Relaxed crystal structures

WSeS (P-6m2), relaxed in r2SCAN+D4:
{"group": "P-6m2", "cell": {"a": 3.234, "c": 12.893}, "sites": [["W", "1c", "1/3", "2/3", 0], ["S", "2i", "2/3", "1/3", 0.1195], ["W", "1f", "2/3", "1/3", 0.5], ["Se", "2h", "1/3", "2/3", 0.369]]}

B2SeS (P-3m1), relaxed in r2SCAN+D4:
{"group": "P-3m1", "cell": {"a": 3.155, "c": 14.142}, "sites": [["B", "2c", 0, 0, 0.0599], ["S", "2d", "1/3", "2/3", 0.1172], ["B", "2c", 0, 0, 0.4405], ["Se", "2d", "2/3", "1/3", 0.374]]}

Ge3W4Se3S8 (P3), relaxed in r2SCAN+D4:
{"group": "P3", "cell": {"a": 6.333, "c": 11.557}, "sites": [["W", "1a", 0, 0, 0], ["W", "3d", 0.5, 0.0002, 0], ["S", "1c", "2/3", "1/3", 0.1356], ["S", "3d", 0.1675, 0.3334, 0.1351], ["S", "1c", "2/3", "1/3", 0.8644], ["S", "3d", 0.1662, 0.3334, 0.8649], ["Ge", "3d", 0.3344, 0.001, 0.4389], ["Se", "3d", 0.6667, 0, 0.5616]]}

WSeS (P-3m1), relaxed in r2SCAN+D4:
{"group": "P-3m1", "cell": {"a": 3.234, "c": 25.794}, "sites": [["W", "2d", "1/3", "2/3", 0.1207], ["S", "2d", "2/3", "1/3", 0.061], ["S", "2d", "2/3", "1/3", 0.1804], ["W", "2d", "2/3", "1/3", 0.3706], ["Se", "2d", "1/3", "2/3", 0.3052], ["Se", "2d", "1/3", "2/3", 0.4361]]}

W3Se2S4 (P-3m1), relaxed in r2SCAN+D4:
{"group": "P-3m1", "cell": {"a": 3.213, "c": 38.351}, "sites": [["W", "2d", "1/3", "2/3", 0.0814], ["S", "2d", "2/3", "1/3", 0.0411], ["S", "2d", "2/3", "1/3", 0.1217], ["W", "2d", "2/3", "1/3", 0.2442], ["S", "2d", "1/3", "2/3", 0.2039], ["S", "2d", "1/3", "2/3", 0.2846], ["W", "2d", "1/3", "2/3", 0.4127], ["Se", "2d", "2/3", "1/3", 0.3685], ["Se", "2d", "2/3", "1/3", 0.457]]}

WSeS (P-3m1), relaxed in r2SCAN+D4:
{"group": "P-3m1", "cell": {"a": 3.237, "c": 26.14}, "sites": [["W", "2c", 0, 0, 0.1198], ["S", "2d", "2/3", "1/3", 0.061], ["S", "2d", "2/3", "1/3", 0.1787], ["W", "2c", 0, 0, 0.3698], ["Se", "2d", "1/3", "2/3", 0.3052], ["Se", "2d", "1/3", "2/3", 0.4343]]}

W2SeS3 (P-6m2), relaxed in r2SCAN+D4:
{"group": "P-6m2", "cell": {"a": 3.205, "c": 25.764}, "sites": [["W", "1a", 0, 0, 0], ["Se", "2h", "1/3", "2/3", 0.066], ["S", "2i", "2/3", "1/3", 0.1951], ["W", "2g", 0, 0, 0.2553], ["S", "2i", "2/3", "1/3", 0.3154], ["S", "2h", "1/3", "2/3", 0.4399], ["W", "1b", 0, 0, 0.5]]}

WSeS (Pnnm), relaxed in r2SCAN+D4:
{"group": "Pnnm", "cell": {"a": 5.592, "b": 12.966, "c": 3.236}, "sites": [["W", "4g", 0.1541, 0.25, 0], ["Se", "4g", 0.1801, 0.6179, 0], ["S", "4g", 0.1787, 0.8668, 0]]}

W5Se4S6 (R3m), relaxed in r2SCAN+D4:
{"group": "R3m", "cell": {"a": 3.222, "c": 96.319}, "sites": [["W", "3a", 0, 0, 0], ["W", "3a", 0, 0, 0.1318], ["W", "3a", 0, 0, 0.8682], ["W", "3a", 0, 0, 0.7314], ["W", "3a", 0, 0, 0.6019], ["S", "3a", 0, 0, 0.6827], ["S", "3a", 0, 0, 0.6506], ["S", "3a", 0, 0, 0.0487], ["S", "3a", 0, 0, 0.0808], ["S", "3a", 0, 0, 0.9513], ["S", "3a", 0, 0, 0.9192], ["Se", "3a", 0, 0, 0.7809], ["Se", "3a", 0, 0, 0.816], ["Se", "3a", 0, 0, 0.5525], ["Se", "3a", 0, 0, 0.5173]]}

W2SeS3 (P63/mmc), relaxed in r2SCAN+D4:
{"group": "P6_3/mmc", "cell": {"a": 6.405, "c": 12.763}, "sites": [["W", "6h", 0.1642, 0.3284, 0.25], ["W", "2d", "1/3", "2/3", 0.75], ["Se", "4f", "1/3", "2/3", 0.1176], ["S", "12k", 0.8332, 0.6664, 0.1283]]}

W2SeS3 (P-6m2), relaxed in r2SCAN+D4:
{"group": "P-6m2", "cell": {"a": 3.202, "c": 25.448}, "sites": [["W", "1e", "2/3", "1/3", 0], ["Se", "2h", "1/3", "2/3", 0.0668], ["S", "2i", "2/3", "1/3", 0.1934], ["W", "2h", "1/3", "2/3", 0.2543], ["S", "2i", "2/3", "1/3", 0.3152], ["S", "2h", "1/3", "2/3", 0.4391], ["W", "1f", "2/3", "1/3", 0.5]]}
